Relaxed structures: amorphous Si71Sr19La10 oxynitride with 63% N

A learned potential made each cell by melting and quenching, and DFT then relaxed it at 0 K.

A cell of the glass, with its volume free (La4N36O22Si31Sr8), relaxed in r2SCAN+rVV10:
101
Lattice="11.1176 0 0 0 11.1176 0 0 0 11.1176" pbc="T T T"
O 10.139 1.37 0.102
Si 10.748 5.348 0.32
O 7.628 2.28 0.472
Sr 1.155 2.534 0.488
O 9.977 6.77 0.607
Si 8.316 6.954 0.613
Si 6.016 1.803 0.66
N 5.058 3.239 0.669
Si 9.209 2.456 0.881
N 9.996 3.98 0.903
N 1.243 5.727 0.961
Sr 5.877 9.753 1.087
O 3.343 9.362 1.262
La 5.767 5.466 1.46
Sr 10.595 9.146 1.527
N 5.716 1.106 2.173
N 7.836 6.725 2.233
O 5.09 7.484 2.266
O 9.197 2.258 2.584
Si 1.512 6.249 2.657
Si 2.7 9.174 2.715
N 10.763 0.058 2.915
O 1.529 2.095 2.92
Sr 3.862 2.631 2.859
N 1.496 7.987 2.906
O 3.113 5.625 2.963
O 2.307 10.712 3.193
O 8.011 0.075 3.257
La 9.247 4.748 3.29
O 9.381 8.73 3.438
Si 6.566 0.835 3.517
Si 9.454 0.876 3.504
Si 8.135 7.729 3.537
Si 1.071 0.63 3.556
N 0.284 5.624 3.697
Si 5.058 7.9 3.788
N 5.531 4.535 3.857
O 3.892 9.044 3.915
N 6.67 8.448 4.234
Si 4.019 5.296 4.339
O 5.583 10.907 4.424
O 8.74 6.625 4.611
N 6.907 2.018 4.674
Si 6.406 3.628 5.043
N 4.505 6.854 5.085
La 10.872 7.705 5.082
N 9.597 1.409 5.235
Sr 0.784 3.448 5.238
N 3.108 4.165 5.157
N 1.145 0.704 5.254
Si 6.421 9.798 5.297
N 7.886 4.336 5.568
Sr 3.387 10.891 5.72
Si 7.973 1.315 5.884
N 7.622 10.723 6.014
Si 10.921 0.628 6.277
La 7.162 6.534 6.374
N 5.414 3.433 6.477
Si 4.261 7.786 6.543
O 8.735 8.2 6.475
Si 3.743 3.68 6.615
N 5.422 9.11 6.576
N 10.258 10.321 6.898
O 2.918 2.277 6.995
Si 8.704 9.737 6.96
Si 8.528 3.852 7.105
O 2.782 8.315 7.074
N 10.083 4.425 7.279
N 7.808 2.222 7.353
N 0.551 6.752 7.409
O 4.827 6.787 7.68
N 0.383 1.45 7.763
O 3.324 4.758 7.757
Si 6.329 3.078 7.899
O 5.068 0.149 8.026
Si 1.966 1.595 8.144
Si 10.968 5.461 8.181
Si 5.95 9.865 8.182
N 7.312 4.485 8.261
Si 1.622 7.722 8.284
N 7.721 9.754 8.419
Si 3.969 5.887 8.753
O 7.376 7.031 8.8
N 5.106 2.72 9.031
O 1.081 8.999 9.1
Sr 10.322 10.902 9.319
N 2.852 0.957 9.391
Si 4.618 1.104 9.367
N 2.654 6.788 9.423
Si 6.927 5.578 9.513
Si 7.278 8.527 9.612
N 5.605 8.951 9.567
N 0.278 5.258 9.808
N 5.197 5.352 9.817
Sr 3.226 9.529 10.116
Si 4.49 3.787 10.299
N 2.852 4.149 10.391
Si 1.917 5.529 10.467
N 5.439 0.6 10.711
N 7.599 5.612 11.013
N 8.072 8.521 11.093

A cell of the glass, with its volume free (La4N36O20Si30Sr8), relaxed in r2SCAN+rVV10:
98
Lattice="11.0113 0 0 0 11.0113 0 0 0 11.0113" pbc="T T T"
N 8.404 1.301 0.27
Si 7.923 3.051 0.253
Si 10.128 9.092 0.462
Si 0.854 0.812 0.95
N 4.886 0.779 0.934
O 10.657 4.722 0.852
N 4.98 5.83 0.917
Sr 7.825 6.214 0.994
La 6.64 10.122 1.021
N 10.5 10.667 1.077
Si 4.711 7.509 1.196
N 3.958 3.106 1.327
La 0.856 6.816 1.304
N 9.725 7.745 1.41
Si 9.443 0.903 1.62
N 10.775 2.028 1.595
N 3.128 7.852 1.618
N 2.236 0.537 1.801
N 8.434 3.572 1.808
Si 4.742 4.474 1.824
Si 10.132 3.564 1.884
Si 3.629 1.435 2.045
O 5.666 8.278 2.349
N 8.722 0.765 3.122
O 5.684 4.317 3.133
O 10.912 4.014 3.239
Si 2.862 8.303 3.232
N 7.832 9.295 3.253
N 1.162 8.339 3.357
N 7.161 6.599 3.569
N 3.834 1.539 3.735
Si 6.677 8.198 3.69
Sr 7.02 2.275 3.942
Sr 9.6 7.455 3.942
N 3.758 9.655 3.962
N 2.305 5.004 4.21
Si 8.628 10.441 4.216
Sr 10.877 1.503 4.299
Si 6.324 5.394 4.312
N 3.735 7.294 4.38
Si 3.225 0.135 4.53
Si 0.773 4.441 4.551
Si 0.73 9.388 4.587
O 1.554 10.845 4.686
N 10.154 9.881 4.832
Si 3.351 5.891 5.22
Si 4.394 8.622 5.213
O 10.428 5.234 5.284
N 6.086 8.627 5.296
N 7.422 4.631 5.383
N 4.989 5.22 5.481
O 9.187 2.78 5.645
O 1.032 3.184 5.565
N 7.714 10.946 5.63
La 3.46 2.838 5.718
Si 9.049 4.389 5.952
O 1.159 8.513 5.999
N 3.576 0.541 6.141
Si 6.856 9.71 6.43
O 5.761 2.851 6.495
Si 6.136 4.466 6.586
N 2.695 6.151 6.794
N 3.701 8.84 6.797
Si 2.343 7.79 6.959
Si 4.067 10.462 7.284
La 7.691 1.676 7.364
O 5.7 10.441 7.351
N 9.131 4.862 7.541
Sr 0.301 10.291 7.458
Sr 0.659 4.725 7.585
O 7.76 8.897 7.572
O 1.546 1.739 8.024
N 6.398 4.949 8.167
O 1.699 8.05 8.448
O 10.128 8.227 8.355
Si 7.987 5.241 8.7
O 3.341 10.866 8.731
N 9.887 0.861 8.781
Si 8.561 8.379 8.885
O 7.245 0.47 9.172
Si 2.694 1.354 9.214
Si 0.233 1.8 9.219
O 8.054 6.869 9.333
Si 0.353 7.66 9.347
Sr 4.342 5.117 9.424
N 0.09 3.377 9.536
N 3.938 2.425 9.572
N 0.15 6.059 9.729
Si 8.695 0.279 9.86
N 8.533 4.371 10.179
Si 10.344 4.649 10.214
N 1.349 0.964 10.293
N 8.741 9.52 10.261
N 0.577 8.682 10.656
O 6.285 3.086 10.942
O 5.215 8.429 10.95
Si 4.835 2.235 11.01
Sr 2.935 9.755 10.961

A cell of the glass, with its volume free (La5N35O21Si29Sr8), relaxed in r2SCAN+rVV10:
98
Lattice="11.0112 0 0 0 11.0112 0 0 0 11.0112" pbc="T T T"
Si 10.84 0.796 0.245
Sr 5.488 7.708 0.165
N 0.463 2.311 0.277
Sr 3.183 2.332 0.593
O 8.796 3.951 0.639
Si 10.978 8.755 0.666
O 5.713 10.796 0.772
O 3.184 5.239 0.858
Si 9.732 5.305 0.952
N 0.303 10.456 1.103
N 5.791 5.174 1.321
O 8.192 10.397 1.255
N 7.129 2.027 1.505
O 8.647 6.32 1.613
Si 7.002 0.426 1.746
Si 0.19 2.942 1.884
N 0.028 4.694 1.869
Si 8.246 3.109 2.098
Si 4.324 5.037 2.145
N 3.507 0.486 2.178
O 4.478 8.866 2.216
Si 4.763 10.482 2.219
Si 7.143 5.708 2.251
N 10.939 8.298 2.35
La 1.577 6.597 2.532
N 9.717 2.26 2.55
N 6.634 7.274 2.678
N 1.475 2.269 2.785
Si 0.252 9.917 2.86
N 3.838 3.702 3.02
N 6.224 10.755 3.119
N 7.774 4.369 3.161
N 3.974 6.413 3.187
Si 5.152 7.696 3.23
Si 2.358 0.802 3.337
Sr 8.588 8.389 3.387
N 9.953 10.484 3.691
N 1.647 10.296 3.807
Si 9.637 1.098 3.885
Si 2.47 3.226 3.887
O 1.542 4.36 4.636
Sr 9.962 4.377 4.641
Si 6.544 0.338 4.725
N 8.073 1.044 4.651
N 2.772 1.7 4.785
Sr 5.735 3.778 4.929
N 4.989 7.96 4.874
Si 3.673 6.802 4.986
N 2.213 7.729 4.986
N 10.355 1.924 5.231
Si 2.185 9.423 5.249
N 5.501 1.419 5.379
O 8.957 6.935 5.686
O 6.541 9.962 5.697
N 3.695 10.256 5.794
Si 3.986 1.069 5.913
Si 5.097 9.209 5.992
Si 8.876 1.631 6.057
N 3.921 5.579 6.082
O 8.16 3.116 6.291
Sr 9.77 9.268 6.604
O 1.186 9.767 6.564
La 1.08 1.261 6.72
La 1.887 5.069 7.033
O 10.396 5.195 7.107
Si 9.123 6.179 7.106
N 9.097 0.596 7.373
N 3.479 1.778 7.375
O 4.962 8.479 7.434
Si 7.441 3.534 7.715
O 7.88 5.199 7.656
N 5.804 3.524 7.784
O 0.872 3.066 7.944
Sr 5.553 6.123 7.892
O 9.181 7.417 8.228
O 1.073 7.208 8.38
Si 4.491 2.605 8.491
La 2.938 8.797 8.497
Si 8.466 0.988 8.888
N 8.218 2.67 8.964
La 10.416 3.649 9.394
N 3.758 3.861 9.474
O 3.804 6.654 9.632
N 7.325 10.803 9.652
N 5.019 1.531 9.761
O 4.611 9.735 9.827
O 1.534 5.258 9.929
Si 0.733 6.711 9.895
Si 8.89 7.273 9.879
Si 5.588 0.011 10.03
O 7.346 6.923 10.008
N 9.68 0.463 10.116
Si 3.196 5.221 10.183
N 10.101 6.078 10.378
Sr 6.434 3.502 10.601
N 9.465 8.722 10.669
Si 8.6 10.216 10.683
N 1.229 7.862 11.006

A cell of the glass, with its volume free (La4N36O22Si31Sr8), relaxed in r2SCAN+rVV10:
101
Lattice="10.9641 0 0 0 10.9641 0 0 0 10.9641" pbc="T T T"
Si 2.211 10.768 0.102
La 6.048 0.016 0.227
N 6.946 2.311 0.211
Si 8.901 9.711 0.614
N 8.451 4.66 0.71
N 5.499 4.708 0.786
Si 7.035 5.643 0.896
N 3.601 10.377 1.042
La 0.197 4.451 1.105
Si 8.047 3.079 1.207
O 1.212 0.367 1.333
O 2.727 4.348 1.28
N 5.139 8.176 1.342
N 7.622 9.026 1.439
N 2.425 7.766 1.514
O 9.545 2.363 1.729
Si 3.691 8.896 1.814
Si 4.213 4.628 1.943
N 9.948 9.839 1.901
Sr 3.299 1.772 2.049
Si 6.555 8.079 2.24
N 10.824 6.527 2.281
N 7.18 6.511 2.368
Si 0.359 10.496 2.45
O 7.307 3.04 2.738
Si 1.231 7.403 2.709
O 4.363 6.017 2.846
O 4.501 3.504 3.041
La 9.208 7.848 3.224
Si 9.727 1.777 3.261
N 1.012 9.144 3.307
N 0.178 0.902 3.622
N 5.557 0.898 3.601
N 3.751 8.718 3.62
O 8.378 0.92 3.738
Si 6.929 1.817 3.768
O 6.384 8.655 3.851
N 1.954 6.601 4.04
Si 3.563 6.86 3.957
O 9.776 3.085 4.257
Sr 6.202 4.925 4.279
N 2.764 0.175 4.424
Si 2.298 9.424 4.363
Si 5.07 8.736 4.818
Si 4.487 0.597 4.853
Si 1.374 1.15 4.922
Sr 0.613 4.818 4.984
O 7.237 2.686 5.214
N 4.641 7.106 5.324
N 1.786 2.636 5.545
Si 8.774 3.405 5.579
N 8.662 5.065 5.587
N 4.989 10.163 5.849
O 4.408 1.818 5.934
N 3.966 4.507 5.926
O 8.657 7.889 5.902
N 1.896 8.749 5.854
Sr 9.233 10.703 5.919
O 0.584 0.198 6.119
Si 3.286 3.012 6.375
Si 9.097 6.41 6.516
Si 4.119 5.988 6.593
O 9.279 2.469 6.801
N 10.808 6.396 6.85
Si 1.421 9.969 6.931
Si 1.181 7.461 6.955
O 2.668 10.874 7.407
N 2.697 6.674 7.483
Si 4.258 10.488 7.509
Sr 6.816 2.044 7.75
Sr 6.94 8.585 7.745
N 5.202 6.437 7.943
N 0.659 8.816 7.918
O 4.263 8.926 7.908
O 8.006 6.266 7.962
O 8.052 10.707 7.972
N 3.023 2.836 8.059
La 0.607 2.207 8.426
Si 3.883 7.471 8.45
N 4.897 0.618 8.608
Si 6.548 5.719 8.83
N 10.631 0.091 8.894
N 6.352 4.095 9.058
Si 3.667 1.709 9.183
Si 9.028 10.626 9.304
Si 0.16 9.486 9.411
Sr 2.863 4.778 9.739
Sr 9.776 6.31 9.735
O 5.944 9.075 9.841
O 0.353 3.968 9.924
N 9.564 8.943 9.997
N 2.344 1.122 10.052
N 3.747 7.403 10.124
O 4.445 2.607 10.408
O 1.149 6.568 10.355
N 6.674 6.604 10.36
N 1.53 9.322 10.414
Si 5.875 3.458 10.569
N 8.346 0.118 10.738
Si 5.42 7.801 10.667
Si 2.134 7.748 10.817

A cell of the glass, with its volume free (La4N36O20Si30Sr8), relaxed in r2SCAN+rVV10:
98
Lattice="10.993 0 0 0 10.993 0 0 0 10.993" pbc="T T T"
N 3.695 4.931 0.006
N 0.873 2.779 0.14
N 9.791 7.424 0.126
Sr 10.892 5.182 0.242
Si 5.225 6.005 0.235
Si 9.514 9.063 0.178
N 10.89 9.977 0.472
N 3.13 10.398 0.606
O 5.692 0.727 0.935
O 5.683 9.11 0.919
O 8.123 9.643 1.022
O 4.176 6.987 1.202
Si 4.773 10.416 1.249
Sr 4.83 2.961 1.269
N 6.246 5.228 1.353
Si 3.106 5.753 1.455
N 8.62 2.968 1.58
O 1.615 6.3 1.602
Si 0.777 2.311 1.718
Si 6.926 9.051 2.004
O 10.709 1.109 2.124
Si 10.876 10.436 2.064
Si 2.58 10.857 2.194
N 2.311 1.62 2.355
Si 7.223 5.926 2.51
O 7.237 7.565 2.462
O 0.07 3.604 2.564
La 8.255 0.753 2.657
N 8.975 5.55 2.721
Si 9.411 3.87 2.793
O 3.419 4.781 2.754
N 4.101 10.466 2.822
O 9.694 9.906 3.007
N 1.293 10.04 2.95
Sr 0.182 7.363 3.289
N 6.63 10.07 3.328
Si 2.917 1.741 3.966
Si 5.267 10.895 3.984
N 4.703 1.753 4.109
N 6.971 5.759 4.319
Si 3.018 4.686 4.371
O 2.318 3.171 4.538
Si 8.744 5.6 4.509
N 9.075 3.807 4.558
Si 0.989 10.383 4.739
O 1.992 5.79 4.877
N 2.46 0.425 4.97
N 8.156 1.141 5.002
N 4.454 4.411 5.251
N 9.602 6.783 5.299
N 10.863 0.472 5.43
N 0.666 8.804 5.386
Si 4.953 2.734 5.557
Si 8.175 2.702 5.648
Si 6.052 5.016 5.582
O 8.899 9.456 5.574
N 5.131 10.411 5.577
La 6.543 8.444 5.733
Si 9.247 0.118 5.799
N 6.554 3.324 5.858
Si 10.11 8.275 5.969
Si 3.742 0.212 6.121
Sr 0.349 2.938 6.176
N 4.086 1.824 6.825
N 6.308 5.89 7.024
Sr 1.971 7.035 6.959
O 3.017 10.11 7.075
N 8.851 2.849 7.195
N 4.483 7.891 7.46
N 9.064 0.131 7.583
N 10.105 8.355 7.682
O 7.377 8.874 7.821
Sr 0.719 10.536 7.912
Si 8.879 9.475 8.058
Si 5.169 6.504 8.169
Si 3.939 9.262 8.185
O 3.87 5.467 8.255
Si 9.369 1.714 8.382
N 0.047 1.873 8.535
Si 3.661 2.222 8.514
La 6.91 3.737 8.487
N 2.401 3.437 8.777
O 2.491 9.211 9.203
N 4.692 10.333 9.209
N 2.565 1.073 9.312
O 5.034 2.57 9.32
Si 2.852 4.951 9.446
La 8.403 6.818 9.381
O 1.599 5.989 9.495
Si 1.288 2.297 9.579
N 5.892 6.441 9.731
O 8.868 9.53 9.705
N 8.404 1.861 9.829
Si 3.213 10.646 9.935
Sr 6.857 10.898 9.905
N 8.68 4.576 10.087
Si 8.68 3.125 10.895
Sr 1.479 8.096 10.98

A cell of the glass, with its volume free (La4N36O21Si30Sr9), relaxed in r2SCAN+rVV10:
100
Lattice="11.0258 0 0 0 11.0258 0 0 0 11.0258" pbc="T T T"
Si 8.042 10.477 0.043
Si 9.265 3.979 0.517
O 1.274 0.935 0.584
O 1.188 5.804 0.628
O 9.559 2.447 0.655
Si 2.116 4.381 0.753
Si 0.907 10.375 0.812
Sr 5.94 1.232 1.332
La 8.424 7.378 1.354
O 2.21 9.605 1.352
N 7.446 9.812 1.431
O 5.275 6.958 1.461
N 3.6 2.092 1.6
N 8.345 4.872 1.585
N 1.09 3.383 1.668
N 10.543 10.212 1.711
Si 1.943 1.915 1.756
N 3.34 4.878 1.928
La 4.413 9.168 2.018
N 5.711 4.26 2.093
Si 4.195 3.395 2.441
Si 4.793 5.745 2.43
O 7.594 2.407 2.71
Si 7.321 3.99 2.72
Sr 9.769 1.508 2.926
La 0.587 5.512 3.104
Si 7.4 9.845 3.126
O 1.496 1.164 3.185
Si 10.518 9.418 3.182
N 2.735 7.544 3.292
N 10.089 7.701 3.312
O 7.343 8.145 3.482
N 5.889 10.518 3.509
O 4.556 2.867 3.925
N 8.961 9.982 3.922
N 4.785 5.868 4.162
N 7.474 4.621 4.317
N 0.88 9.683 4.256
Si 1.736 0.164 4.437
Si 8.815 8.234 4.365
Si 2.355 8.744 4.491
O 10.166 4.64 4.594
Si 3.172 6.476 4.614
N 3.285 10.327 4.615
N 2.113 5.17 4.956
Si 5.037 10.599 4.973
Si 6.11 5.268 5.22
Si 8.859 4.017 5.355
Si 4.799 2.639 5.484
O 1.072 0.962 5.713
O 5.16 1.058 5.712
N 9.349 2.265 5.677
N 2.701 7.719 5.842
N 8.626 7.801 5.923
O 3.275 2.808 6.077
N 5.774 9.463 6.096
N 5.774 3.811 6.246
Si 2.202 4.072 6.237
N 6.187 6.565 6.296
Si 6.999 8.008 6.334
Si 10.987 2.093 6.461
Sr 0.01 6.37 6.585
N 0.804 3.471 6.89
N 8.475 4.601 6.876
Si 8.769 1.357 7.197
N 8.097 10.782 7.331
Si 7.076 3.852 7.493
O 2.96 4.896 7.542
Si 6.466 10.177 7.517
La 4.312 7.296 7.553
Sr 1.199 10.271 7.704
N 10.382 1.179 7.781
N 7.451 2.227 7.977
N 7.121 8.584 8.027
N 10.246 8.616 8.16
Si 8.712 9.406 8.187
Sr 3.698 2.451 8.489
N 5.551 0.121 8.577
Sr 8.359 6.295 8.552
O 6.57 4.785 8.738
O 3.623 9.078 8.813
N 1.04 6.228 9.004
O 2.846 0.433 9.135
Si 2.429 5.275 9.085
Si 6.6 1.425 9.273
Si 4.137 10.509 9.443
O 3.706 6.23 9.572
Sr 0.184 2.407 9.809
Si 10.343 8.745 9.879
O 5.521 2.415 9.985
N 8.806 9.485 9.994
N 2.483 3.953 10.161
N 9.98 4.704 10.24
O 0.619 9.739 10.275
Si 0.053 5.971 10.362
N 7.553 0.861 10.507
Sr 5.271 4.696 10.633
Sr 2.432 7.898 10.7
N 10.288 7.383 10.847
O 4.573 10.237 10.991
